Relaxed surfaces of YNb3O6 (P63/mcm)

Miller indices refer to the conventional cell with roughly a = 5.1 Å, c = 11.3 Å. A slab's termination, or an adsorbate's site, needn't be the most stable one. Unless it was free, the lattice is the bulk crystal's, which may come from another functional.

A (11-22) slab (30 Nb, 60 O and 10 Y atoms), relaxed in r2SCAN with the first 37 atoms held:
100
Lattice="8.753 0 0 0 12.5958 0 0 0 26.8724" pbc="T T F"
Y 4.376 4.27 11.354
Y 0 10.568 11.354
O 1.429 8.791 11.476
O 4.376 8.77 11.523
O 7.324 8.791 11.476
Nb 2.899 7.255 11.73
Nb 5.854 7.255 11.73
Nb 0 7.242 11.759
O 4.376 2.162 12.231
O 1.429 2.141 12.279
O 7.324 2.141 12.279
O 2.948 5.386 12.743
O 5.805 5.386 12.743
O 0 5.365 12.79
Nb 1.477 0.272 13.292
Nb 4.376 0.285 13.263
Nb 7.276 0.272 13.292
O 2.948 11.332 13.546
O 5.805 11.332 13.546
O 0 11.353 13.498
Y 0 3.257 13.668
Y 4.376 9.555 13.668
O 0 7.756 13.838
O 2.948 7.777 13.79
O 5.805 7.777 13.79
Nb 1.477 6.241 14.044
Nb 7.276 6.241 14.044
Nb 4.376 6.228 14.073
O 0 1.148 14.546
O 2.948 1.127 14.593
O 5.805 1.127 14.593
O 1.429 4.372 15.057
O 4.376 4.351 15.105
O 7.324 4.372 15.057
Nb 0 11.867 15.577
Nb 2.899 11.854 15.607
Nb 5.854 11.854 15.607
O 0 3.398 7.681
O 0 7.341 8.296
O 2.903 7.455 8.295
O 5.85 7.455 8.295
Nb 1.449 2.338 8.694
Nb 4.377 2.268 8.7
Nb 7.304 2.338 8.694
O 2.945 0.774 8.899
O 5.808 0.774 8.898
O 0 0.895 8.879
Y 0 5.361 9.116
O 0 9.743 9.306
O 2.994 9.778 9.26
O 5.759 9.778 9.26
Y 4.377 11.393 9.252
Nb 4.377 8.194 9.378
Nb 1.493 8.306 9.375
Nb 7.26 8.306 9.375
O 2.921 3.198 9.901
O 5.832 3.198 9.901
O 0 3.213 10.086
O 1.429 6.406 10.435
O 7.324 6.406 10.435
O 4.377 6.36 10.498
Nb 0 1.324 10.953
Nb 2.887 1.3 10.974
Nb 5.866 1.3 10.975
O 1.433 12.38 11.228
O 4.376 12.387 11.202
O 7.32 12.38 11.227
O 4.387 10.353 15.838
O 1.426 10.34 15.892
O 7.31 10.33 15.893
Y 4.378 2.259 15.985
Y 0.02 8.525 16.025
O 1.437 6.75 16.106
O 4.385 6.755 16.129
O 7.321 6.755 16.108
Nb 0.002 5.202 16.4
Nb 2.893 5.237 16.368
Nb 5.868 5.231 16.365
O 4.373 0.141 16.845
O 1.437 0.099 16.909
O 7.317 0.113 16.904
O 0.005 3.317 17.376
O 2.944 3.326 17.443
O 5.815 3.322 17.432
Nb 7.305 10.832 17.93
Nb 4.296 10.923 17.911
Nb 1.47 10.803 17.969
Y 4.403 7.716 18.088
O 2.957 9.317 18.052
O 8.749 9.36 18.057
Y 0.017 1.221 18.162
O 5.747 9.462 18.306
O 2.986 5.836 18.436
O 5.796 5.823 18.437
O 0.004 5.668 18.471
Nb 1.476 4.27 18.637
Nb 4.385 4.31 18.642
Nb 7.289 4.254 18.641
O 8.691 11.779 19.041
O 2.959 11.656 19.054

A (0001) slab (12 Nb, 24 O and 4 Y atoms), relaxed in r2SCAN:
40
Lattice="5.0535 0 0 0 8.753 0 0 0 26.8376" pbc="T T F"
Y 0.019 0 7.933
O 1.689 0 9.202
O 4.225 1.437 9.193
O 4.225 7.316 9.193
O 1.682 2.897 9.306
O 4.204 4.376 9.303
O 1.682 5.856 9.306
Nb 3.37 2.923 10.501
Nb 0.825 4.376 10.502
Nb 3.37 5.83 10.501
Nb 3.344 0 10.557
Nb 0.867 1.5 10.562
Nb 0.867 7.253 10.562
O 4.22 1.437 11.838
O 1.713 2.96 11.836
O 4.183 4.376 11.824
O 1.713 5.793 11.836
O 4.22 7.316 11.838
O 1.648 0 11.858
Y 5.029 0 13.43
Y 2.552 4.376 13.408
O 3.398 0 15.014
O 0.814 1.417 15.001
O 3.36 2.939 15
O 0.879 4.376 14.979
O 3.36 5.814 15
O 0.814 7.336 15.001
Nb 1.702 0 16.336
Nb 4.21 1.454 16.337
Nb 1.66 2.877 16.276
Nb 4.236 4.376 16.28
Nb 1.66 5.876 16.276
Nb 4.21 7.299 16.337
O 3.377 0 17.534
O 0.845 1.48 17.532
O 0.845 7.273 17.532
O 3.355 2.94 17.645
O 0.838 4.376 17.636
O 3.355 5.813 17.645
Y 2.507 4.376 18.905

A (11-20) slab (30 Nb, 60 O and 10 Y atoms), relaxed in r2SCAN:
100
Lattice="8.753 0 0 0 11.5376 0 0 0 28.8189" pbc="T T F"
Nb 0 2.884 7.801
Nb 2.924 2.884 7.848
Nb 5.829 2.884 7.848
O 4.376 1.631 8.537
O 4.376 4.138 8.537
O 1.413 1.542 8.579
O 7.34 1.542 8.579
O 1.413 4.227 8.579
O 7.34 4.227 8.579
Y 0 5.791 9.635
Y 0 11.515 9.635
Nb 4.376 2.884 10.229
O 1.392 7.363 10.2
O 7.361 7.363 10.2
O 1.392 9.943 10.2
O 7.361 9.943 10.2
Nb 1.487 2.884 10.267
Nb 7.266 2.884 10.267
O 4.376 7.357 10.294
O 4.376 9.949 10.294
Nb 2.91 8.653 10.919
Nb 5.843 8.653 10.919
Nb 0 8.653 11.017
O 0 1.593 11.093
O 2.934 1.59 11.117
O 5.819 1.59 11.117
O 0 4.176 11.093
O 2.934 4.179 11.117
O 5.819 4.179 11.117
Y 4.376 5.784 11.843
Y 4.376 11.522 11.843
O 2.939 7.375 12.627
O 5.814 7.375 12.627
O 2.939 9.931 12.627
O 5.814 9.931 12.627
O 0 7.353 12.715
O 0 9.954 12.715
Nb 0 2.884 12.784
Nb 2.907 2.884 12.803
Nb 5.846 2.884 12.803
Nb 1.484 8.653 13.492
Nb 4.376 8.653 13.519
Nb 7.269 8.653 13.492
O 1.434 1.579 13.643
O 4.376 1.579 13.588
O 7.319 1.579 13.643
O 1.434 4.189 13.643
O 4.376 4.19 13.588
O 7.319 4.189 13.643
Y 0 0 14.409
Y 0 5.769 14.409
O 1.434 7.348 15.176
O 4.376 7.348 15.231
O 7.319 7.348 15.176
O 1.434 9.958 15.176
O 4.376 9.959 15.231
O 7.319 9.958 15.176
Nb 1.484 2.884 15.327
Nb 4.376 2.884 15.3
Nb 7.269 2.884 15.327
Nb 0 8.653 16.035
Nb 2.907 8.653 16.016
Nb 5.846 8.653 16.016
O 0 1.584 16.104
O 0 4.185 16.104
O 2.939 1.607 16.192
O 5.814 1.607 16.192
O 2.939 4.162 16.192
O 5.814 4.162 16.192
Y 4.376 0.015 16.976
Y 4.376 5.754 16.976
O 0 7.362 17.726
O 2.934 7.359 17.702
O 5.819 7.359 17.702
O 0 9.945 17.726
O 2.934 9.948 17.702
O 5.819 9.948 17.702
Nb 0 2.884 17.801
Nb 2.91 2.884 17.9
Nb 5.843 2.884 17.9
O 4.376 1.588 18.525
O 4.376 4.18 18.525
O 1.392 1.594 18.619
O 7.361 1.594 18.619
O 1.392 4.174 18.619
O 7.361 4.174 18.619
Nb 1.487 8.653 18.552
Nb 4.376 8.653 18.59
Nb 7.266 8.653 18.552
Y 0 0.023 19.184
Y 0 5.746 19.184
O 1.413 7.31 20.24
O 7.34 7.31 20.24
O 1.413 9.996 20.24
O 7.34 9.996 20.24
O 4.376 7.399 20.282
O 4.376 9.907 20.282
Nb 0 8.653 21.018
Nb 2.924 8.653 20.971
Nb 5.829 8.653 20.971

A (10-10) slab (18 Nb, 36 O and 6 Y atoms), relaxed in r2SCAN:
60
Lattice="5.0535 0 0 0 11.5376 0 0 0 27.0077" pbc="T T F"
O 1.832 1.525 7.727
O 1.832 4.244 7.727
O 3.221 7.293 7.727
O 3.221 10.013 7.727
Nb 3.238 2.884 7.792
Nb 1.815 8.653 7.792
Nb 0.771 2.884 9.037
Nb 4.283 8.653 9.037
O 4.184 1.586 9.145
O 4.184 4.183 9.145
O 0.87 7.355 9.145
O 0.87 9.951 9.145
Y 2.527 0 9.206
Y 2.527 5.769 9.206
O 1.671 1.601 10.555
Nb 3.369 2.884 10.622
O 1.671 4.168 10.555
O 3.383 7.369 10.555
Nb 1.685 8.653 10.622
O 3.383 9.937 10.555
Nb 0.838 2.884 12.015
Nb 4.216 8.653 12.015
O 4.212 1.58 12.077
O 4.212 4.189 12.077
O 0.841 7.349 12.077
O 0.841 9.958 12.077
Y 0 0 13.504
O 1.633 1.581 13.504
Nb 3.329 2.884 13.504
O 1.633 4.188 13.504
Y 0 5.769 13.504
O 3.42 7.35 13.504
Nb 1.725 8.653 13.504
O 3.42 9.957 13.504
O 4.212 1.58 14.931
O 4.212 4.189 14.931
O 0.841 7.349 14.931
O 0.841 9.958 14.931
Nb 0.838 2.884 14.993
Nb 4.216 8.653 14.993
Nb 3.369 2.884 16.385
Nb 1.685 8.653 16.385
O 1.671 1.601 16.452
O 1.671 4.168 16.452
O 3.383 7.369 16.452
O 3.383 9.937 16.452
Y 2.527 0 17.802
Y 2.527 5.769 17.802
O 4.184 1.586 17.863
O 4.184 4.183 17.863
O 0.87 7.355 17.863
O 0.87 9.951 17.863
Nb 0.771 2.884 17.971
Nb 4.283 8.653 17.971
Nb 3.238 2.884 19.216
Nb 1.815 8.653 19.216
O 1.832 1.525 19.281
O 1.832 4.244 19.281
O 3.221 7.293 19.281
O 3.221 10.013 19.281

A (11-23) slab (30 Nb, 60 O and 10 Y atoms), relaxed in r2SCAN with the first 37 atoms held:
100
Lattice="8.753 0 0 4.3765 13.805 0 0 0 25.8588" pbc="T T F"
Y 4.376 3.434 11.318
O 4.376 1.208 11.83
O 1.429 1.18 11.874
O 7.324 1.18 11.874
Nb 2.899 6.313 12.189
Nb 5.854 6.313 12.189
Nb 8.753 6.295 12.216
O 4.376 7.841 12.24
O 7.324 7.87 12.196
O 10.182 7.87 12.196
Y 8.753 9.643 12.374
O 4.376 11.444 12.508
Nb 8.753 12.99 12.532
O 7.324 11.415 12.552
O 10.182 11.415 12.552
Nb 5.854 12.972 12.559
Nb 11.652 12.972 12.559
O 2.948 4.301 12.875
O 5.805 4.301 12.875
O 8.753 4.272 12.918
Y 8.753 2.046 13.43
O 4.376 13.626 13.942
O 7.324 13.597 13.985
O 10.182 13.597 13.985
Nb 4.376 4.908 14.328
Nb 7.276 4.925 14.301
Nb 10.23 4.925 14.301
O 2.948 6.483 14.308
O 5.805 6.483 14.308
O 8.753 6.454 14.352
Y 4.376 8.255 14.486
O 8.753 10.056 14.62
Nb 4.376 11.603 14.644
O 5.805 10.028 14.664
O 11.701 10.028 14.664
Nb 7.276 11.585 14.671
Nb 10.23 11.585 14.671
O 8.753 3.266 7.56
O 7.371 10.623 7.918
O 10.135 10.623 7.918
Nb 2.908 9.113 8.029
Nb 5.845 9.113 8.029
Nb 8.753 9.075 8.054
O 4.376 10.586 8.077
O 2.948 0.41 8.299
O 5.805 0.41 8.298
O 8.753 0.543 8.304
Y 8.753 12.254 8.282
Nb 4.377 1.924 8.363
Nb 1.451 1.996 8.371
Nb 7.302 1.996 8.371
O 8.753 7.051 8.675
O 2.908 7.211 8.653
O 5.845 7.211 8.653
Y 8.753 4.83 9.263
O 2.927 2.632 9.714
O 5.826 2.632 9.714
O 8.753 2.629 9.898
Nb 4.377 7.68 10.072
Nb 7.268 7.71 10.08
Nb 10.238 7.71 10.08
O 8.753 9.238 10.12
O 2.946 9.278 10.089
O 5.807 9.278 10.089
Y 4.376 11.065 10.208
Nb 2.89 0.57 10.442
Nb 5.863 0.57 10.443
Nb 8.753 0.605 10.427
O 5.808 12.836 10.432
O 8.753 12.834 10.398
O 11.698 12.836 10.432
O 4.376 5.647 10.807
O 7.323 5.672 10.751
O 10.183 5.672 10.751
O 1.416 2.868 14.923
O 7.337 2.868 14.925
O 4.378 2.85 14.982
Y 4.38 0.666 15.684
O 8.753 12.215 16.047
O 5.822 12.225 16.079
O 11.681 12.249 16.073
Nb 2.818 3.43 16.326
Nb 5.939 3.435 16.328
Nb 8.754 3.288 16.421
O 7.381 4.957 16.519
O 10.135 4.954 16.518
Y 8.77 7.034 16.466
O 4.376 4.653 16.67
O 7.34 8.621 16.654
O 4.38 8.741 16.672
Nb 5.851 10.167 16.814
Nb 8.691 10.23 16.763
Nb 11.685 10.21 16.783
O 10.134 8.721 16.887
O 2.953 1.691 16.986
O 5.795 1.699 16.995
Y 4.387 13.259 17.327
O 8.752 1.666 17.393
O 7.35 10.77 18.022
O 4.321 11.06 18

A (10-14) slab (30 Nb, 60 O and 10 Y atoms), relaxed in r2SCAN:
100
Lattice="5.0535 0 0 0 20.966 0 0 0 27.1133" pbc="T T F"
O 1.857 1.449 7.561
O 3.196 11.932 7.561
O 1.359 4.932 7.922
O 3.694 15.415 7.922
Nb 0.869 3.018 8.094
Nb 4.184 13.501 8.094
O 0.772 10.282 8.431
O 4.281 20.765 8.431
Nb 3.513 1.671 8.761
Nb 1.541 12.154 8.761
Y 2.336 6.563 8.853
Y 2.717 17.046 8.853
O 3.276 8.812 9.166
O 1.778 19.295 9.166
O 4.296 3.497 9.259
O 0.758 13.98 9.259
Nb 0.919 0.37 9.453
Nb 4.134 10.853 9.453
O 1.686 2.355 9.874
O 3.367 12.838 9.874
O 0.823 7.635 9.966
O 4.231 18.118 9.966
Nb 1.631 9.64 10.239
Nb 3.422 20.123 10.239
O 4.305 1.067 10.598
O 0.749 11.55 10.598
O 3.311 6.442 10.795
O 1.743 16.925 10.795
Nb 4.18 8.403 11.055
Nb 0.874 18.886 11.055
Y 0.022 3.075 11.253
Y 5.032 13.558 11.253
O 3.299 10.301 11.379
O 1.755 20.784 11.379
O 0.812 5.202 11.665
O 4.241 15.685 11.665
Nb 1.64 7.171 11.907
Nb 3.413 17.654 11.907
O 0.857 9.121 12.166
O 4.196 19.604 12.166
O 3.385 4.015 12.499
O 1.669 14.498 12.499
Nb 4.178 5.977 12.702
Nb 0.875 16.46 12.702
O 3.327 7.937 12.96
O 1.727 18.42 12.96
O 0.815 2.834 13.334
O 4.239 13.317 13.334
Nb 1.692 4.762 13.557
Y 2.527 10.003 13.557
Nb 3.362 15.245 13.557
Y 2.527 20.486 13.557
O 0.815 6.69 13.779
O 4.239 17.173 13.779
O 3.327 1.586 14.153
O 1.727 12.069 14.153
Nb 4.178 3.547 14.411
Nb 0.875 14.03 14.411
O 3.385 5.509 14.614
O 1.669 15.992 14.614
O 0.857 0.403 14.947
O 4.196 10.886 14.947
Nb 1.64 2.353 15.206
Nb 3.413 12.836 15.206
O 0.812 4.322 15.448
O 4.241 14.805 15.448
O 1.755 9.705 15.734
O 3.299 20.188 15.734
Y 0.022 6.449 15.861
Y 5.032 16.932 15.861
Nb 4.18 1.121 16.059
Nb 0.874 11.604 16.059
O 3.311 3.082 16.318
O 1.743 13.565 16.318
O 4.305 8.457 16.515
O 0.749 18.94 16.515
Nb 3.422 10.367 16.875
Nb 1.631 20.85 16.875
O 0.823 1.888 17.147
O 4.231 12.371 17.147
O 1.686 7.169 17.24
O 3.367 17.652 17.24
Nb 0.919 9.153 17.66
Nb 4.134 19.636 17.66
O 3.276 0.712 17.947
O 4.296 6.027 17.855
O 1.778 11.195 17.947
O 0.758 16.51 17.855
Y 2.336 2.961 18.261
Y 2.717 13.444 18.261
Nb 3.513 7.853 18.352
Nb 1.541 18.336 18.352
O 4.281 9.725 18.682
O 0.772 20.208 18.682
Nb 0.869 6.506 19.019
Nb 4.184 16.989 19.019
O 1.359 4.592 19.192
O 3.694 15.075 19.192
O 1.857 8.075 19.552
O 3.196 18.558 19.552

A (10-12) slab (18 Nb, 36 O and 6 Y atoms), relaxed in r2SCAN:
60
Lattice="5.0535 0 0 0 14.4821 0 0 0 25.76" pbc="T T F"
Nb 1.806 7.032 7.832
O 0.813 5.245 8.025
O 3.678 0.576 8.19
O 1.764 12.416 8.162
O 3.383 7.995 8.42
Nb 4.202 6.052 8.881
Nb 3.269 13.341 8.876
O 3.334 4.105 9.19
O 4.258 11.418 9.178
Y 4.984 9.218 9.41
Y 2.533 1.867 9.472
O 0.803 7.117 9.679
O 1.788 14.31 9.866
Nb 1.66 5.185 9.97
Nb 0.905 12.43 9.991
O 0.869 3.229 10.325
O 1.647 10.468 10.342
O 3.358 6.179 10.809
O 4.258 13.422 10.772
Nb 4.228 4.259 11.127
Nb 3.355 11.501 11.142
O 3.35 2.349 11.475
O 4.23 9.579 11.468
O 0.872 5.285 11.935
O 1.656 12.503 11.971
Nb 1.665 3.36 12.309
Nb 0.853 10.589 12.316
O 0.819 1.434 12.69
O 1.708 8.67 12.701
Y 2.527 6.547 12.88
Y 0 13.788 12.88
O 3.346 4.424 13.059
O 4.235 11.66 13.07
Nb 4.2 2.504 13.444
Nb 3.389 9.734 13.451
O 3.397 0.59 13.789
O 4.182 7.808 13.825
O 0.823 3.514 14.292
O 1.704 10.745 14.285
Nb 1.699 1.592 14.618
Nb 0.825 8.834 14.633
O 1.696 6.914 14.951
O 0.796 14.153 14.988
O 3.406 2.625 15.418
O 4.185 9.865 15.435
Nb 4.149 0.664 15.769
Nb 3.394 7.908 15.79
O 3.265 13.266 15.894
O 4.251 5.976 16.081
Y 2.521 11.227 16.288
Y 0.07 3.876 16.35
O 0.796 1.675 16.582
O 1.719 8.988 16.57
Nb 0.852 7.041 16.879
Nb 1.785 14.234 16.884
O 1.671 5.098 17.34
O 3.289 0.677 17.598
O 1.376 12.518 17.57
O 4.241 7.848 17.735
Nb 3.248 6.061 17.928

A (11-22) slab (30 Nb, 60 O and 10 Y atoms), relaxed in r2SCAN:
100
Lattice="8.753 0 0 0 12.5958 0 0 0 26.4086" pbc="T T F"
O 4.376 6.277 7.826
O 1.476 6.396 7.816
O 7.277 6.396 7.816
Nb 0 1.169 8.224
Nb 2.897 1.215 8.23
Nb 5.856 1.215 8.23
O 1.412 12.258 8.444
O 7.341 12.258 8.444
O 4.376 12.418 8.391
Y 4.376 4.324 8.727
O 1.386 8.721 8.765
O 4.376 8.687 8.778
O 7.367 8.721 8.765
Y 0 10.358 8.818
Nb 0 7.153 8.889
Nb 2.878 7.257 8.877
Nb 5.875 7.257 8.877
O 1.439 2.167 9.406
O 7.314 2.167 9.406
O 4.376 2.166 9.47
O 0 5.351 10.026
O 2.948 5.385 9.988
O 5.805 5.385 9.988
Nb 1.492 0.265 10.509
Nb 4.376 0.298 10.469
Nb 7.261 0.265 10.509
Y 4.376 9.536 10.79
O 2.941 11.35 10.768
O 5.811 11.35 10.768
O 0 11.359 10.764
Y 0 3.278 10.867
O 0 7.737 11.033
O 2.948 7.767 10.978
O 5.805 7.767 10.978
Nb 1.483 6.247 11.255
Nb 4.376 6.244 11.311
Nb 7.27 6.247 11.255
O 0 1.152 11.732
O 2.943 1.129 11.807
O 5.81 1.129 11.807
O 1.43 4.364 12.273
O 4.376 4.351 12.331
O 7.323 4.364 12.273
Nb 0 11.879 12.818
Nb 2.899 11.852 12.83
Nb 5.854 11.852 12.83
O 4.376 10.347 13.013
O 1.422 10.325 13.082
O 7.331 10.325 13.082
Y 4.376 2.243 13.204
Y 0 8.541 13.204
O 1.422 6.757 13.327
O 7.331 6.757 13.327
O 4.376 6.734 13.396
Nb 0 5.203 13.591
Nb 2.899 5.23 13.579
Nb 5.854 5.23 13.579
O 1.43 0.122 14.136
O 4.376 0.134 14.077
O 7.323 0.122 14.136
O 2.943 3.357 14.601
O 5.81 3.357 14.601
O 0 3.334 14.677
Nb 4.376 10.837 15.098
Nb 1.483 10.834 15.153
Nb 7.27 10.834 15.153
O 0 9.344 15.376
O 2.948 9.314 15.431
O 5.805 9.314 15.431
Y 0 1.208 15.541
O 0 5.723 15.645
O 2.941 5.732 15.64
O 5.811 5.732 15.64
Y 4.376 7.546 15.619
Nb 1.492 4.221 15.9
Nb 4.376 4.188 15.94
Nb 7.261 4.221 15.9
O 0 11.731 16.383
O 2.948 11.696 16.421
O 5.805 11.696 16.421
O 4.376 2.32 16.938
O 1.439 2.319 17.003
O 7.314 2.319 17.003
Nb 2.878 9.824 17.532
Nb 5.875 9.824 17.532
Nb 0 9.928 17.519
Y 0 6.724 17.59
O 1.386 8.361 17.644
O 4.376 8.394 17.63
O 7.367 8.361 17.644
Y 4.376 0.162 17.682
O 4.376 4.664 18.018
O 1.412 4.824 17.965
O 7.341 4.824 17.965
Nb 0 3.316 18.184
Nb 2.897 3.271 18.178
Nb 5.856 3.271 18.178
O 1.476 10.685 18.592
O 7.277 10.685 18.592
O 4.376 10.805 18.583

A (11-21) slab (30 Nb, 60 O and 10 Y atoms), relaxed in r2SCAN with the first 33 atoms held:
100
Lattice="8.753 0 0 4.3765 11.8111 0 0 0 27.4566" pbc="T T F"
O 5.805 9.011 11.82
O 11.701 9.011 11.82
O 8.753 9 11.871
Nb 4.376 7.547 12.402
Nb 7.276 7.554 12.37
Nb 10.23 7.554 12.37
Y 8.753 4.554 12.587
Nb 1.477 1.554 12.803
Nb 4.376 1.561 12.771
Nb 7.276 1.554 12.803
O 8.753 0.108 13.302
O 2.948 0.097 13.353
O 5.805 0.097 13.353
O 7.324 5.92 13.73
O 10.182 5.92 13.73
O 4.376 5.909 13.781
Y 8.753 10.189 13.821
O 2.948 2.648 13.911
O 5.805 2.648 13.911
O 8.753 2.659 13.86
O 4.376 8.459 14.34
O 7.324 8.47 14.289
O 10.182 8.47 14.289
Nb 2.899 7.014 14.839
Nb 5.854 7.014 14.839
Nb 8.753 7.007 14.87
Y 4.376 4.014 15.055
Nb 8.753 1.02 15.24
Nb 2.899 1.013 15.271
Nb 5.854 1.013 15.271
O 5.805 11.368 15.821
O 8.753 11.379 15.77
O 11.701 11.368 15.821
Nb 1.463 2.59 7.909
Nb 4.376 2.559 7.907
Nb 7.29 2.59 7.909
Y 8.753 5.637 8.125
O 8.753 1.231 8.347
O 2.968 1.105 8.401
O 5.785 1.105 8.401
O 2.938 3.752 8.899
O 5.815 3.752 8.899
O 7.345 7.019 8.879
O 10.161 7.019 8.879
O 8.753 3.729 9.017
O 4.376 6.998 8.953
Y 8.753 11.191 9.116
O 7.357 9.54 9.419
O 10.149 9.54 9.419
O 4.376 9.518 9.51
Nb 5.836 8.129 9.866
Nb 11.67 8.129 9.866
Nb 8.753 8.126 9.957
Y 4.376 5.111 10.103
Nb 2.889 2.09 10.324
Nb 5.864 2.09 10.324
Nb 8.753 2.082 10.302
O 1.439 0.64 10.884
O 4.376 0.65 10.861
O 7.314 0.64 10.884
O 2.944 6.499 11.24
O 5.809 6.499 11.24
O 8.753 6.464 11.299
O 1.429 3.186 11.435
O 4.376 3.193 11.368
O 7.324 3.186 11.435
Y 4.376 10.733 11.352
O 2.939 5.392 16.204
O 5.813 5.392 16.204
O 4.376 2.119 16.301
O 8.753 5.398 16.275
Y 4.376 9.688 16.347
O 1.425 2.074 16.376
O 7.328 2.074 16.376
O 2.936 7.919 16.745
O 5.817 7.919 16.745
O 8.753 7.911 16.775
Nb 4.376 6.479 17.341
Nb 7.269 6.484 17.313
Nb 10.237 6.484 17.313
Y 8.753 3.418 17.551
Nb 1.501 0.453 17.803
Nb 7.252 0.453 17.803
Nb 4.376 0.559 17.767
O 7.369 10.848 18.182
O 10.137 10.848 18.182
O 4.376 10.881 18.166
Y 8.753 9.251 18.498
O 2.902 1.477 18.696
O 5.851 1.477 18.696
O 8.753 1.578 18.671
O 7.339 4.866 18.724
O 10.166 4.866 18.724
O 4.376 4.927 18.757
O 7.338 7.459 19.24
O 10.168 7.459 19.24
O 4.376 7.37 19.263
Nb 2.935 6.007 19.689
Nb 5.818 6.007 19.689
Nb 8.753 6.015 19.737

A (21-33) slab (42 Nb, 84 O and 14 Y atoms), relaxed in r2SCAN with the first 53 atoms held:
140
Lattice="12.5958 0 0 -1.0138 13.3319 0 0 0 25.8404" pbc="T T F"
Nb 0.285 5.445 11.05
O 11.332 6.901 11.081
O 1.127 12.889 11.089
O 5.365 1.053 11.344
O 7.777 6.944 11.321
Nb 6.241 8.436 11.316
Y 9.555 5.515 11.449
Nb 0.272 2.595 11.582
O 11.332 4.087 11.577
O 1.148 9.978 11.553
O 7.777 4.13 11.817
Nb 6.228 5.586 11.848
O 4.372 11.474 11.809
O 11.353 1.176 12.041
O 1.127 7.083 12.112
Nb -0.741 13.017 12.095
Y 3.257 1.205 12.209
Nb 6.241 2.726 12.322
O 4.372 8.66 12.305
O 7.756 1.235 12.376
O 1.127 4.269 12.608
Nb -0.729 10.157 12.569
O 10.318 11.613 12.6
O 6.763 11.656 12.841
Nb 5.227 13.148 12.835
O 4.351 5.765 12.864
Y 8.541 10.227 12.968
O 1.148 1.358 13.073
Nb 11.854 7.307 13.102
O 10.318 8.799 13.096
O 4.372 2.854 13.329
O 6.763 8.841 13.337
Nb 5.214 10.298 13.368
Nb 11.854 4.397 13.614
O 10.339 5.888 13.561
O 0.114 11.795 13.632
Y 2.243 5.917 13.728
O 4.372 0.04 13.825
Nb 5.227 7.437 13.842
O 6.743 5.947 13.895
Nb 11.867 1.537 14.089
O 10.318 2.993 14.12
O 0.114 8.981 14.128
O 6.763 3.035 14.36
Nb 5.227 4.528 14.355
O 3.337 10.477 14.383
Y 8.541 1.607 14.488
O 10.318 0.179 14.616
O 0.135 6.07 14.593
Nb 10.841 12.019 14.621
O 3.358 7.565 14.848
O 6.763 0.221 14.856
Nb 5.214 1.678 14.887
O 9.729 0.515 7.817
Nb 8.126 1.624 7.769
O 2.526 4.933 7.8
O 6.404 7.893 7.905
O -0.32 10.571 8.009
O 8.642 10.747 8.13
Y 4.988 0.423 8.204
Nb 1.18 9.345 8.154
O 2.923 1.017 8.334
O 6.312 4.998 8.391
Nb 7.301 12.263 8.354
Nb 1.325 6.433 8.586
O -0.251 7.931 8.573
Y 10.366 9.439 8.637
O 6.32 2.041 8.808
Nb 7.152 9.384 8.792
O 8.768 8.037 8.876
O -0.108 5.052 9.006
O 2.184 10.819 9.019
Nb 1.408 3.68 9.097
Y 4.284 5.165 9.222
Nb 7.281 6.612 9.252
O 5.366 12.543 9.335
O 8.721 5.171 9.415
Nb 1.402 0.76 9.534
O -0.149 2.191 9.47
O 2.141 8.113 9.548
O 8.738 2.237 9.71
Nb 7.26 3.763 9.745
Y 10.596 0.853 9.864
O 5.348 9.674 9.851
Nb 0.286 11.268 10.013
O 11.365 12.743 9.996
O 2.2 5.322 10.218
O 5.399 6.767 10.302
O 7.794 12.743 10.3
Nb 7.252 0.882 10.356
O 11.342 9.818 10.543
O 2.184 2.421 10.623
Nb 0.265 8.283 10.594
Y 3.25 9.812 10.727
O 5.388 3.948 10.782
O 7.754 9.851 10.827
Nb 6.244 11.34 10.811
Nb 10.823 9.109 15.129
O 9.317 10.616 15.102
O 0.094 3.179 15.169
Y 1.223 10.606 15.232
O 3.315 4.707 15.323
Nb 4.217 12.171 15.34
O 5.735 10.641 15.387
O 0.101 0.36 15.64
Nb 10.874 6.247 15.624
O 9.271 7.704 15.609
O 3.327 1.847 15.737
O 5.729 7.719 15.928
Nb 4.21 9.181 15.931
Y 7.523 6.257 15.999
O 11.72 10.78 16.092
Nb 10.826 3.326 16.174
O 9.333 4.903 16.229
O 5.765 4.899 16.356
Nb 4.195 6.332 16.406
O 2.343 12.344 16.386
O 9.372 1.977 16.504
O 11.559 7.92 16.646
Nb 10.814 0.493 16.684
Y 1.221 1.959 16.726
O 5.59 2.089 16.947
Nb 4.135 3.484 16.887
O 2.353 9.66 16.901
Nb 9.905 11.066 17.125
O 8.303 12.444 17.056
O 11.574 5.007 17.277
Y 6.689 11.05 17.297
Nb 4.161 0.67 17.366
O 4.747 12.536 17.367
O 11.777 2.13 17.525
Nb 9.737 8.208 17.538
O 8.403 9.729 17.779
Nb 3.317 11.121 17.782
O 3.692 5.198 17.872
O 4.825 9.893 17.92
O 10.673 12.564 18.018
O 2.978 2.203 18.118
O 8.32 6.589 18.078
Nb 9.935 5.538 18.168
